Relaxed point defects in Tm2TiO5 (Pnma)

Each is one defect in a periodic cell, named by the atoms that it adds and removes. Nearby atoms may have rearranged, and its site needn't be the most stable one. Unless it was free, the lattice is the bulk crystal's, which may come from another functional.

One Ti vacancy (O60Ti11Tm24, charge -3, atomic moments summing to 0.8 μB), loosely relaxed in r2SCAN:
95
Lattice="10.1788 0 0 0 10.8595 0 0 0 11.119" pbc="T T T"
O 2.262 4.556 0.55
O 2.263 8.11 0.549
Tm 3.599 2.636 0.583
Tm 3.712 6.333 0.631
Tm 3.598 10.03 0.582
O 2.407 0.903 0.713
O 5.105 0.903 1.174
O 5.054 4.555 1.17
O 5.054 8.111 1.171
O 7.807 0.903 1.286
Ti 8.465 2.71 1.303
O 7.777 4.518 1.265
Ti 8.449 6.332 1.293
O 7.777 8.147 1.265
Ti 8.465 9.955 1.303
O 0.001 6.333 1.684
O 0.001 2.722 1.759
O 0.001 9.943 1.759
Tm 1.301 0.903 2.474
Tm 1.235 4.537 2.514
Tm 1.234 8.128 2.514
O 2.522 2.779 2.602
O 2.546 6.332 2.572
O 2.522 9.887 2.601
O 7.584 2.714 2.992
Tm 6.287 4.521 3.044
O 7.601 6.333 2.993
Tm 6.287 8.146 3.044
O 7.584 9.951 2.993
Tm 6.277 0.902 3.062
O 5.094 2.739 3.9
O 5.109 6.333 3.877
O 5.094 9.927 3.901
O 2.798 0.904 4.214
Ti 3.346 2.698 4.306
O 2.674 4.539 4.329
O 10.097 4.568 4.334
Ti 3.369 6.333 4.28
O 2.674 8.127 4.327
O 10.097 8.097 4.334
Ti 3.346 9.968 4.306
O 10.103 0.903 4.48
Tm 8.794 2.718 4.901
Tm 8.787 6.333 4.916
Tm 8.795 9.947 4.901
O 7.354 0.903 5.046
O 7.369 4.525 5.037
O 7.369 8.141 5.037
O 2.732 2.673 6.102
O 2.835 6.333 6.078
O 2.731 9.993 6.101
Tm 1.378 4.542 6.181
Tm 1.378 8.124 6.18
Tm 1.117 0.905 6.528
O 10.163 2.914 6.638
O 10.164 9.753 6.639
O 0.049 6.333 6.706
O 7.493 2.702 6.822
O 7.508 6.332 6.818
O 7.493 9.962 6.822
Ti 6.791 0.902 6.875
Ti 6.826 4.515 6.865
Ti 6.826 8.15 6.865
O 5.055 0.903 7.265
O 5.093 4.527 7.255
O 5.092 8.138 7.255
O 2.646 0.903 8.077
Tm 3.827 2.742 8.128
O 2.545 4.575 8.061
Tm 3.872 6.333 8.068
O 2.546 8.091 8.061
Tm 3.827 9.925 8.127
O 0.08 0.903 8.469
O 7.596 0.902 8.587
Tm 9.03 2.678 8.574
O 7.64 4.531 8.565
Tm 8.979 6.332 8.612
O 7.64 8.134 8.565
Tm 9.03 9.987 8.574
O 0.003 4.515 9.376
O 0.004 8.15 9.376
O 2.501 2.836 9.833
Ti 1.76 4.499 9.822
Ti 1.76 8.167 9.822
O 2.501 9.831 9.833
O 2.501 6.333 9.858
O 5.199 6.333 9.94
O 5.211 2.706 9.955
O 5.21 9.959 9.954
Tm 6.478 0.902 10.501
Tm 6.477 4.51 10.488
Tm 6.477 8.156 10.488
O 7.97 2.698 10.601
O 7.916 6.333 10.603
O 7.971 9.967 10.601

One Ti vacancy (O60Ti11Tm24, charge -1, atomic moments summing to 0.9 μB), loosely relaxed in r2SCAN:
95
Lattice="10.1788 0 0 0 10.8595 0 0 0 11.119" pbc="T T T"
O 2.268 4.536 0.545
O 2.269 8.134 0.544
Tm 3.648 2.638 0.566
Tm 3.718 6.335 0.638
Tm 3.649 10.032 0.566
O 2.433 0.905 0.66
O 5.141 0.905 1.138
O 5.056 4.558 1.174
O 5.056 8.11 1.175
O 7.837 0.905 1.269
Ti 8.474 2.72 1.3
O 7.78 4.522 1.272
Ti 8.458 6.335 1.308
O 7.78 8.148 1.272
Ti 8.474 9.949 1.299
O 0.014 2.74 1.728
O 0.004 6.335 1.733
O 0.015 9.93 1.727
Tm 1.283 0.905 2.38
Tm 1.234 4.525 2.519
Tm 1.234 8.144 2.519
O 2.552 2.763 2.589
O 2.541 6.335 2.596
O 2.552 9.907 2.588
Tm 6.291 0.905 3.034
O 7.587 2.711 2.995
Tm 6.278 4.524 3.038
O 7.593 6.335 3.001
Tm 6.278 8.146 3.038
O 7.586 9.958 2.995
O 5.08 2.701 3.893
O 5.097 6.335 3.898
O 5.081 9.968 3.893
O 2.628 0.905 4.257
Ti 3.346 2.701 4.29
Ti 3.36 6.335 4.297
Ti 3.346 9.968 4.289
O 10.044 0.905 4.392
O 2.683 4.508 4.365
O 10.099 4.535 4.374
O 10.099 8.133 4.373
O 2.683 8.162 4.365
Tm 8.746 2.726 4.911
Tm 8.803 6.334 4.908
Tm 8.745 9.943 4.911
O 7.357 4.526 5.045
O 7.357 8.144 5.045
O 7.311 0.905 5.093
Tm 1.247 0.903 6.067
O 2.789 6.334 6.078
O 2.768 2.607 6.15
Tm 1.36 4.523 6.208
Tm 1.36 8.146 6.208
O 2.769 10.061 6.15
O 10.163 2.754 6.661
O 0.051 6.335 6.714
O 10.161 9.912 6.658
O 7.515 6.334 6.818
Ti 6.782 0.905 6.913
O 7.429 2.722 6.852
Ti 6.814 4.544 6.857
Ti 6.814 8.124 6.857
O 7.427 9.947 6.852
O 5.08 4.536 7.278
O 5.08 8.131 7.277
O 5.024 0.905 7.416
Tm 3.908 2.815 8.103
O 2.556 4.579 8.055
Tm 3.859 6.334 8.076
O 2.556 8.09 8.055
Tm 3.911 9.852 8.102
O 1.503 0.894 8.338
O 7.787 0.905 8.546
Tm 8.983 2.794 8.575
O 7.662 4.548 8.558
Tm 9.015 6.335 8.631
O 7.662 8.121 8.558
Tm 8.982 9.876 8.573
O 0.308 0.902 8.968
O 0.038 4.509 9.352
O 0.038 8.162 9.353
O 2.591 2.825 9.787
Ti 1.792 4.483 9.825
Ti 1.792 8.186 9.825
O 2.592 9.845 9.786
O 5.269 2.721 9.92
O 2.497 6.334 9.864
O 5.202 6.335 9.941
O 5.269 9.948 9.92
Tm 6.517 0.905 10.479
Tm 6.48 4.529 10.506
Tm 6.48 8.141 10.506
O 7.997 2.708 10.588
O 7.942 6.335 10.609
O 7.997 9.962 10.588

One Ti vacancy (O60Ti11Tm24, charge +1, atomic moments summing to 2.6 μB), loosely relaxed in r2SCAN:
95
Lattice="10.1788 0 0 0 10.8595 0 0 0 11.119" pbc="T T T"
Tm 3.728 2.716 0.538
O 2.299 4.499 0.501
O 2.3 8.17 0.5
Tm 3.73 9.955 0.537
O 2.387 0.905 0.585
Tm 3.708 6.333 0.609
O 5.066 0.905 1.125
O 5.046 4.535 1.165
O 5.045 8.133 1.163
O 7.784 0.905 1.259
Ti 8.466 2.717 1.301
O 7.788 4.521 1.272
Ti 8.476 6.334 1.312
O 7.788 8.148 1.272
Ti 8.465 9.953 1.302
O 0.012 2.711 1.739
O 0.023 6.335 1.745
O 0.012 9.959 1.74
Tm 1.186 0.905 2.496
O 2.574 2.693 2.547
Tm 1.25 4.506 2.497
Tm 1.249 8.163 2.497
O 2.575 9.978 2.545
O 2.546 6.335 2.571
Tm 6.286 0.904 3.034
O 7.591 2.707 2.999
Tm 6.288 4.526 3.043
O 7.6 6.335 2.996
Tm 6.288 8.144 3.042
O 7.592 9.962 3
O 5.081 2.688 3.895
O 5.1 6.335 3.883
O 5.081 9.981 3.894
O 2.586 0.905 4.283
Ti 3.349 2.689 4.283
O 2.695 4.488 4.332
Ti 3.364 6.335 4.275
O 2.695 8.182 4.33
Ti 3.348 9.982 4.283
O 10.068 0.906 4.369
O 10.128 4.505 4.382
O 10.127 8.162 4.384
Tm 8.744 2.734 4.911
Tm 8.832 6.333 4.888
Tm 8.745 9.936 4.91
O 7.378 4.53 5.03
O 7.379 8.139 5.03
O 7.336 0.905 5.084
Tm 1.245 0.903 6.075
O 2.78 6.335 6.06
O 2.774 2.596 6.171
Tm 1.376 4.517 6.2
Tm 1.377 8.154 6.199
O 2.775 10.072 6.171
O 10.176 2.695 6.713
O 0.069 6.336 6.71
O 10.174 9.973 6.713
O 7.411 2.733 6.841
Ti 6.819 4.567 6.831
O 7.553 6.334 6.799
Ti 6.819 8.102 6.831
O 7.411 9.936 6.841
Ti 6.787 0.905 6.891
O 5.084 4.575 7.242
O 5.085 8.094 7.242
O 5.035 0.905 7.417
Tm 3.99 2.84 8.07
O 2.578 4.558 8.066
Tm 3.859 6.334 8.075
O 2.579 8.11 8.066
Tm 3.991 9.828 8.068
O 7.782 0.905 8.532
Tm 8.907 2.824 8.57
O 7.65 4.567 8.551
Tm 9.031 6.334 8.621
O 7.65 8.101 8.55
Tm 8.906 9.845 8.571
O 1.347 0.898 8.763
O 0.223 0.902 9.328
O 0.036 4.487 9.344
O 0.036 8.182 9.344
O 2.574 2.722 9.736
O 2.575 9.945 9.735
Ti 1.779 4.464 9.792
O 2.426 6.334 9.849
Ti 1.78 8.203 9.792
O 5.266 2.744 9.926
O 5.18 6.336 9.947
O 5.266 9.924 9.924
Tm 6.524 0.903 10.472
Tm 6.495 4.545 10.508
Tm 6.496 8.125 10.508
O 7.979 2.707 10.585
O 7.949 6.335 10.607
O 7.98 9.963 10.586

One Ti vacancy (O60Ti11Tm24, charge +3, atomic moments summing to 0.9 μB), loosely relaxed in r2SCAN:
95
Lattice="10.1788 0 0 0 10.8595 0 0 0 11.119" pbc="T T T"
O 2.377 4.289 0.376
O 2.324 8.153 0.513
Tm 3.751 6.374 0.626
Tm 3.803 9.867 0.568
Tm 3.993 2.818 0.866
O 4.998 0.87 1.135
O 5.107 4.61 1.214
O 5.051 8.137 1.156
O 7.734 0.9 1.255
Ti 8.438 2.707 1.288
O 7.818 4.531 1.273
Ti 8.495 6.343 1.298
O 7.79 8.154 1.263
Ti 8.463 9.953 1.292
O 10.175 2.67 1.702
O 0.057 6.313 1.689
O 0.021 9.971 1.715
O 2.509 2.624 2.515
Tm 1.203 4.479 2.497
O 2.552 6.274 2.54
Tm 1.254 8.15 2.475
O 2.555 10.048 2.484
Tm 1.09 0.891 2.599
O 7.602 2.707 2.999
O 7.65 6.353 3.003
O 7.614 9.957 3.006
Tm 6.312 0.886 3.059
Tm 6.361 4.561 3.081
Tm 6.318 8.14 3.065
O 5.027 2.7 3.722
O 5.097 6.326 3.876
O 5.07 9.979 3.872
O 2.566 0.9 4.312
Ti 3.328 2.671 4.269
O 2.676 4.451 4.304
Ti 3.364 6.306 4.264
O 2.707 8.16 4.287
Ti 3.341 9.975 4.261
O 10.078 0.896 4.398
O 10.155 4.502 4.374
O 10.15 8.163 4.382
Tm 8.74 2.725 4.923
Tm 8.867 6.354 4.899
Tm 8.759 9.918 4.925
O 7.423 4.539 5.039
O 7.383 8.137 5.036
O 7.346 0.91 5.074
Tm 1.264 0.894 6.134
O 2.8 6.273 6.082
O 2.82 2.609 6.178
Tm 1.369 4.488 6.198
Tm 1.399 8.142 6.204
O 2.799 10.043 6.15
O 10.148 2.73 6.678
O 0.11 6.308 6.723
O 0.034 9.971 6.716
Ti 6.851 4.592 6.83
O 7.588 6.351 6.802
Ti 6.828 8.113 6.843
O 7.451 9.937 6.835
Ti 6.81 0.879 6.884
O 7.357 2.737 6.858
O 5.091 4.612 7.195
O 5.094 8.073 7.286
O 5.054 0.867 7.405
Tm 4.182 2.833 7.95
Tm 3.874 6.332 8.076
O 2.578 8.105 8.094
Tm 3.981 9.82 8.09
O 2.626 4.317 8.293
O 7.755 0.913 8.54
O 7.665 8.13 8.55
Tm 8.918 2.807 8.598
O 7.648 4.573 8.551
Tm 9.025 6.371 8.611
Tm 8.957 9.887 8.587
O 1.063 1.436 8.682
O 10.167 4.544 9.394
O 0.027 8.213 9.363
O 0.129 0.944 9.463
O 2.479 1.792 9.67
Ti 1.712 4.703 9.838
Ti 1.767 8.313 9.81
O 2.588 9.969 9.792
O 5.149 6.339 9.948
O 2.376 6.389 9.867
O 5.272 9.911 9.939
O 5.077 2.794 9.981
Tm 6.503 0.884 10.456
Tm 6.527 4.583 10.491
Tm 6.533 8.129 10.479
O 7.87 2.721 10.583
O 7.938 6.341 10.6
O 7.959 9.979 10.586
O 2.276 1.412 10.87

One Ti vacancy (O60Ti11Tm24, charge +4, atomic moments summing to 1.8 μB), loosely relaxed in HSE06:
95
Lattice="10.1788 0 0 0 10.8595 0 0 0 11.119" pbc="T T T"
O 2.27 0.972 0.242
O 2.354 4.247 0.329
O 2.376 8.26 0.428
Tm 3.761 6.298 0.628
Tm 3.933 2.749 0.797
Tm 3.965 9.84 0.86
O 5.087 0.881 1.174
O 5.064 4.544 1.194
O 5.092 8.028 1.195
O 7.788 0.897 1.254
Ti 8.446 2.711 1.289
O 7.788 4.52 1.26
Ti 8.481 6.324 1.291
O 7.805 8.136 1.262
Ti 8.459 9.944 1.292
O 10.165 2.698 1.711
O 0.039 6.32 1.659
O 0.004 9.953 1.694
Tm 1.139 0.893 2.546
O 2.52 2.667 2.537
Tm 1.212 4.49 2.501
O 2.548 6.307 2.531
Tm 1.224 8.145 2.508
O 2.515 9.979 2.546
O 7.615 2.712 2.992
O 7.66 6.324 3
O 7.626 9.945 2.997
Tm 6.354 0.896 3.069
Tm 6.348 4.538 3.077
Tm 6.359 8.108 3.077
O 5.043 2.691 3.79
O 5.037 9.95 3.757
O 5.079 6.324 3.893
O 2.609 0.892 4.288
Ti 3.342 2.687 4.261
O 2.702 4.496 4.322
Ti 3.363 6.328 4.274
O 2.695 8.161 4.309
Ti 3.342 9.964 4.267
O 10.109 0.897 4.373
O 10.172 4.521 4.377
O 10.175 8.156 4.4
Tm 8.781 2.739 4.911
Tm 8.874 6.332 4.904
Tm 8.78 9.934 4.918
O 7.423 4.532 5.039
O 7.425 8.137 5.041
O 7.391 0.903 5.078
Tm 1.269 0.907 6.093
O 2.811 2.622 6.135
O 2.793 6.361 6.119
Tm 1.381 4.512 6.193
Tm 1.37 8.172 6.196
O 2.828 10.028 6.159
O 0.006 2.724 6.686
O 0.107 6.342 6.74
O 0.023 9.968 6.714
O 7.389 2.739 6.839
Ti 6.841 4.583 6.818
O 7.585 6.338 6.793
Ti 6.857 8.093 6.819
O 7.407 9.932 6.842
Ti 6.836 0.908 6.864
O 5.099 4.629 7.207
O 5.104 8.058 7.207
O 5.083 0.903 7.335
Tm 4.124 2.832 7.926
Tm 4.182 9.825 7.946
Tm 3.872 6.338 8.08
O 2.651 4.441 8.202
O 2.63 8.387 8.38
O 7.729 0.901 8.537
O 7.62 4.565 8.537
O 7.646 8.122 8.537
Tm 8.892 2.786 8.569
Tm 8.978 6.338 8.608
Tm 8.931 9.9 8.585
O 1.435 1.13 8.728
O 2.084 2.213 9.133
O 0.182 1.035 9.209
O 10.152 4.506 9.379
O 10.158 8.163 9.427
Ti 1.682 4.473 9.766
O 2.253 6.269 9.856
O 5.099 6.319 9.948
Ti 1.676 8.002 9.884
O 5.028 2.747 9.96
O 5.09 9.877 9.971
Tm 6.501 0.888 10.474
Tm 6.507 4.547 10.484
Tm 6.521 8.102 10.487
O 7.849 2.704 10.58
O 7.893 6.322 10.6
O 7.882 9.959 10.584
O 2.482 10.841 10.56

One Ti vacancy (O60Ti11Tm24, charge +3, atomic moments summing to 0.9 μB), loosely relaxed in HSE06:
95
Lattice="10.1788 0 0 0 10.8595 0 0 0 11.119" pbc="T T T"
O 2.399 4.293 0.356
O 2.334 8.151 0.507
Tm 3.758 6.374 0.62
Tm 3.83 9.84 0.582
Tm 4.024 2.849 0.898
O 4.983 0.879 1.112
O 5.125 4.621 1.21
O 5.064 8.126 1.152
O 7.725 0.901 1.254
Ti 8.433 2.705 1.291
O 7.826 4.53 1.278
Ti 8.496 6.34 1.301
O 7.806 8.153 1.269
Ti 8.458 9.956 1.292
O 10.154 2.666 1.716
O 0.046 6.309 1.678
O 0.004 9.983 1.709
O 2.495 2.627 2.515
Tm 1.201 4.485 2.5
O 2.547 6.276 2.542
Tm 1.255 8.151 2.475
O 2.542 10.045 2.493
Tm 1.085 0.886 2.626
O 7.59 2.705 2.991
O 7.65 6.352 3.001
O 7.608 9.958 2.999
Tm 6.311 0.882 3.054
Tm 6.371 4.566 3.082
Tm 6.329 8.139 3.07
O 4.994 2.703 3.666
O 5.08 6.326 3.877
O 5.047 9.982 3.866
O 2.57 0.903 4.315
Ti 3.319 2.671 4.254
O 2.681 4.45 4.293
Ti 3.361 6.309 4.258
O 2.716 8.16 4.282
Ti 3.334 9.976 4.26
O 10.08 0.895 4.414
O 10.164 4.516 4.364
O 10.154 8.156 4.379
Tm 8.739 2.725 4.921
Tm 8.875 6.356 4.903
Tm 8.76 9.917 4.928
O 7.428 4.538 5.046
O 7.385 8.139 5.044
O 7.341 0.911 5.08
O 2.809 6.272 6.074
O 2.799 10.042 6.143
Tm 1.253 0.888 6.153
O 2.838 2.621 6.165
Tm 1.361 4.491 6.176
Tm 1.401 8.143 6.193
O 10.14 2.769 6.642
O 0.115 6.311 6.72
O 0.024 9.948 6.694
Ti 6.874 4.594 6.833
O 7.595 6.353 6.804
Ti 6.836 8.113 6.847
O 7.44 9.934 6.838
Ti 6.813 0.882 6.89
O 7.345 2.737 6.861
O 5.122 4.626 7.193
O 5.111 8.076 7.285
O 5.073 0.872 7.42
Tm 4.213 2.855 7.923
Tm 3.882 6.338 8.07
O 2.59 8.116 8.096
Tm 3.992 9.815 8.092
O 2.648 4.302 8.319
O 7.757 0.916 8.526
O 7.676 4.569 8.543
O 7.672 8.124 8.546
O 0.893 1.399 8.559
Tm 8.951 2.801 8.599
Tm 9.032 6.371 8.611
Tm 8.958 9.884 8.578
O 0.073 0.859 9.436
O 0.011 4.554 9.403
O 0.051 8.22 9.364
Ti 1.724 4.723 9.834
Ti 1.78 8.325 9.805
O 2.604 9.968 9.81
O 2.565 1.703 9.879
O 5.148 6.339 9.95
O 2.375 6.399 9.854
O 5.273 9.902 9.944
O 5.08 2.805 9.984
Tm 6.509 0.88 10.452
Tm 6.544 4.586 10.483
Tm 6.548 8.128 10.481
O 7.881 2.722 10.586
O 7.943 6.338 10.608
O 7.956 9.977 10.592
O 2.035 1.475 10.952

One Ti vacancy (O60Ti11Tm24, charge +2), loosely relaxed in HSE06:
95
Lattice="10.1788 0 0 0 10.8595 0 0 0 11.119" pbc="T T T"
O 2.235 1.155 0.27
O 2.358 4.361 0.413
O 2.313 8.15 0.488
Tm 3.75 9.934 0.509
Tm 3.749 6.37 0.624
Tm 3.908 2.746 0.765
O 5.046 0.893 1.145
O 5.041 8.156 1.134
O 5.081 4.557 1.188
O 7.783 0.911 1.26
Ti 8.438 2.725 1.293
O 7.795 4.539 1.271
Ti 8.475 6.346 1.301
O 7.792 8.158 1.266
Ti 8.466 9.959 1.295
O 10.152 2.724 1.724
O 0.023 6.318 1.689
O 0.005 9.967 1.713
Tm 1.163 0.923 2.484
O 2.542 2.687 2.546
Tm 1.223 4.5 2.507
Tm 1.26 8.16 2.468
O 2.564 10.025 2.483
O 2.546 6.298 2.552
O 7.59 2.717 2.987
O 7.622 6.352 2.993
O 7.597 9.963 2.988
Tm 6.314 0.897 3.053
Tm 6.332 4.552 3.066
Tm 6.306 8.151 3.05
O 5.046 2.696 3.826
O 5.075 6.332 3.871
O 5.057 9.989 3.888
Ti 3.339 9.985 4.25
O 2.59 0.907 4.276
Ti 3.339 2.686 4.271
O 2.686 4.473 4.316
Ti 3.358 6.316 4.266
O 2.712 8.167 4.298
O 10.105 0.914 4.356
O 10.164 4.515 4.384
O 10.153 8.149 4.368
Tm 8.762 2.728 4.908
Tm 8.858 6.355 4.893
Tm 8.778 9.926 4.9
O 7.424 4.537 5.04
O 7.391 8.151 5.035
O 7.374 0.91 5.071
Tm 1.249 0.899 6.089
O 2.803 6.267 6.078
O 2.801 10.056 6.135
O 2.808 2.61 6.155
Tm 1.355 4.491 6.185
Tm 1.396 8.145 6.193
O 0.002 2.721 6.675
O 0.101 6.312 6.713
O 0.039 9.963 6.668
O 7.386 2.733 6.844
Ti 6.868 4.579 6.828
O 7.582 6.353 6.798
Ti 6.859 8.122 6.847
O 7.473 9.946 6.829
Ti 6.824 0.876 6.874
O 5.111 4.581 7.181
O 5.132 8.061 7.281
O 5.073 0.855 7.35
Tm 4.178 2.814 7.907
Tm 3.877 6.306 8.066
O 2.599 8.072 8.056
Tm 3.997 9.79 8.053
O 2.639 4.274 8.324
O 7.724 0.916 8.54
O 7.644 4.575 8.541
O 7.686 8.151 8.542
Tm 8.939 2.776 8.583
Tm 9.014 6.372 8.61
Tm 9.011 9.939 8.586
O 1.465 1.251 9.118
O 0.103 0.996 9.165
O 0.055 8.225 9.326
O 0.003 4.558 9.389
O 2.628 9.885 9.738
O 2.373 6.358 9.837
Ti 1.786 8.272 9.775
O 5.043 2.747 9.939
Ti 1.709 4.668 9.852
O 5.14 6.338 9.948
O 5.272 9.94 9.923
O 1.845 1.968 10.3
Tm 6.524 0.876 10.47
Tm 6.513 4.577 10.49
Tm 6.528 8.149 10.481
O 7.87 2.729 10.588
O 7.924 6.343 10.606
O 7.965 9.977 10.594

One Ti vacancy (O60Ti11Tm24, charge +1, atomic moments summing to 2.5 μB), loosely relaxed in HSE06:
95
Lattice="10.1788 0 0 0 10.8595 0 0 0 11.119" pbc="T T T"
Tm 3.729 2.731 0.53
O 2.292 4.514 0.5
O 2.291 8.153 0.502
Tm 3.729 9.934 0.53
O 2.41 0.903 0.594
Tm 3.706 6.334 0.607
O 5.062 0.902 1.121
O 5.049 4.538 1.156
O 5.049 8.133 1.158
O 7.779 0.905 1.261
Ti 8.456 2.716 1.304
O 7.787 4.52 1.282
Ti 8.467 6.335 1.319
O 7.788 8.151 1.282
Ti 8.457 9.955 1.304
O 10.172 2.707 1.723
O 10.172 9.965 1.725
O 10.176 6.333 1.75
Tm 1.19 0.906 2.498
O 2.556 2.698 2.548
Tm 1.245 4.508 2.496
Tm 1.245 8.161 2.496
O 2.556 9.972 2.548
O 2.533 6.333 2.577
Tm 6.279 0.906 3.036
O 7.584 2.704 2.998
Tm 6.288 4.527 3.042
O 7.591 6.334 2.996
Tm 6.289 8.143 3.042
O 7.584 9.967 2.998
O 5.056 2.694 3.889
O 5.078 6.333 3.881
O 5.057 9.98 3.889
O 2.588 0.905 4.27
Ti 3.338 2.694 4.275
O 2.694 4.489 4.325
Ti 3.355 6.334 4.269
O 2.695 8.181 4.324
Ti 3.338 9.976 4.275
O 10.068 0.904 4.365
O 10.122 4.503 4.386
O 10.123 8.167 4.386
Tm 8.741 2.732 4.918
Tm 8.837 6.335 4.892
Tm 8.741 9.938 4.918
O 7.375 4.528 5.035
O 7.374 8.143 5.035
O 7.331 0.905 5.101
O 2.778 6.334 6.047
Tm 1.242 0.906 6.054
O 2.776 2.596 6.157
Tm 1.375 4.518 6.192
Tm 1.375 8.15 6.192
O 2.774 10.072 6.156
O 10.174 2.688 6.714
O 0.068 6.333 6.704
O 10.174 9.986 6.713
Ti 6.822 4.571 6.827
O 7.552 6.335 6.793
Ti 6.822 8.099 6.827
Ti 6.797 0.905 6.904
O 7.404 2.74 6.852
O 7.405 9.93 6.852
O 5.1 4.577 7.232
O 5.1 8.095 7.231
O 5.064 0.903 7.435
Tm 3.996 2.855 8.068
O 2.587 4.567 8.055
Tm 3.863 6.335 8.064
O 2.585 8.103 8.055
Tm 3.995 9.813 8.069
O 7.811 0.904 8.527
O 7.649 4.578 8.545
O 7.649 8.093 8.545
Tm 8.894 2.842 8.565
Tm 9.032 6.335 8.617
Tm 8.894 9.827 8.565
O 1.363 0.895 8.835
O 0.057 4.489 9.328
O 0.056 8.178 9.329
O 0.272 0.898 9.404
O 2.593 2.773 9.743
O 2.594 9.892 9.745
Ti 1.793 4.474 9.785
O 2.449 6.333 9.839
Ti 1.793 8.191 9.786
O 5.27 2.75 9.926
O 5.271 9.917 9.927
O 5.182 6.333 9.95
Tm 6.516 0.905 10.475
Tm 6.498 4.551 10.514
Tm 6.498 8.118 10.514
O 7.98 2.711 10.592
O 7.955 6.334 10.619
O 7.98 9.96 10.592

One Ti vacancy (O60Ti11Tm24, atomic moments summing to 1.7 μB), loosely relaxed in HSE06:
95
Lattice="10.1788 0 0 0 10.8595 0 0 0 11.119" pbc="T T T"
O 2.284 4.551 0.536
O 2.286 8.135 0.524
Tm 3.726 9.926 0.544
O 2.409 0.908 0.611
Tm 3.727 2.753 0.557
Tm 3.716 6.339 0.623
O 5.048 0.903 1.142
O 5.061 4.549 1.16
O 5.061 8.131 1.158
O 7.772 0.905 1.277
Ti 8.454 2.714 1.309
O 7.787 4.521 1.282
Ti 8.464 6.334 1.317
O 7.788 8.149 1.281
Ti 8.454 9.957 1.305
O 10.166 2.708 1.744
O 10.175 6.334 1.734
O 10.166 9.965 1.741
Tm 1.178 0.905 2.52
Tm 1.236 4.515 2.504
Tm 1.237 8.155 2.499
O 2.54 2.7 2.559
O 2.528 6.335 2.588
O 2.543 9.972 2.552
Tm 6.273 0.905 3.047
O 7.571 2.71 2.999
O 7.591 6.334 3
Tm 6.289 8.141 3.048
O 7.569 9.959 2.996
Tm 6.289 4.529 3.05
O 5.05 2.7 3.891
O 5.076 6.333 3.879
O 5.053 9.97 3.891
O 2.593 0.901 4.277
Ti 3.331 2.692 4.283
O 2.683 4.491 4.327
Ti 3.353 6.333 4.273
O 2.683 8.175 4.321
Ti 3.334 9.972 4.276
O 10.044 0.899 4.368
O 10.109 4.525 4.376
O 10.11 8.138 4.368
Tm 8.737 2.73 4.921
Tm 8.815 6.333 4.908
Tm 8.733 9.934 4.916
O 7.312 0.905 5.1
O 7.363 4.528 5.054
O 7.364 8.139 5.053
Tm 1.242 0.889 6.089
O 2.776 2.609 6.148
O 2.793 6.332 6.05
O 2.781 10.048 6.141
Tm 1.366 4.516 6.196
Tm 1.365 8.144 6.19
O 10.167 2.736 6.665
O 0.06 6.33 6.702
O 10.159 9.912 6.651
O 7.529 6.332 6.825
Ti 6.778 0.907 6.914
O 7.432 2.72 6.856
Ti 6.83 4.544 6.864
Ti 6.833 8.122 6.864
O 7.424 9.951 6.855
O 5.109 4.542 7.286
O 5.111 8.12 7.28
O 5.041 0.905 7.434
Tm 3.928 2.83 8.109
O 2.569 4.576 8.057
Tm 3.868 6.333 8.066
O 2.574 8.095 8.051
Tm 3.944 9.833 8.093
O 1.456 0.892 8.375
O 7.747 0.907 8.554
Tm 8.974 2.779 8.584
O 7.687 4.544 8.555
Tm 9.029 6.336 8.622
O 7.684 8.124 8.553
Tm 8.973 9.901 8.569
O 0.305 0.895 9.032
O 0.058 8.175 9.345
O 0.055 4.502 9.351
O 2.613 2.846 9.815
Ti 1.794 4.494 9.811
O 2.491 6.339 9.849
Ti 1.796 8.187 9.799
O 2.604 9.85 9.787
O 5.274 2.746 9.947
O 5.273 9.922 9.941
O 5.199 6.334 9.952
Tm 6.506 0.906 10.481
Tm 6.515 4.544 10.498
Tm 6.517 8.126 10.497
O 7.988 2.706 10.605
O 7.958 6.334 10.618
O 7.99 9.968 10.601
